Relaxed crystal structures

ScCo2Ga3 (Cmcm), relaxed in r2SCAN:
{"group": "Cmcm", "cell": {"a": 8.69, "b": 7.69, "c": 5.248}, "sites": [["Sc", "4c", 0, 0.1212, 0.25], ["Co", "8e", 0.2707, 0, 0], ["Ga", "4c", 0, 0.4971, 0.25], ["Ga", "8g", 0.1712, 0.773, 0.25]]}

Y2MnCo2 (Cmce), relaxed in r2SCAN:
{"group": "Cmce", "cell": {"a": 5.022, "b": 9.801, "c": 7.73}, "sites": [["Y", "8f", 0, 0.1582, 0.4045], ["Mn", "4a", 0, 0, 0], ["Co", "8e", 0.25, 0.3962, 0.25]]}
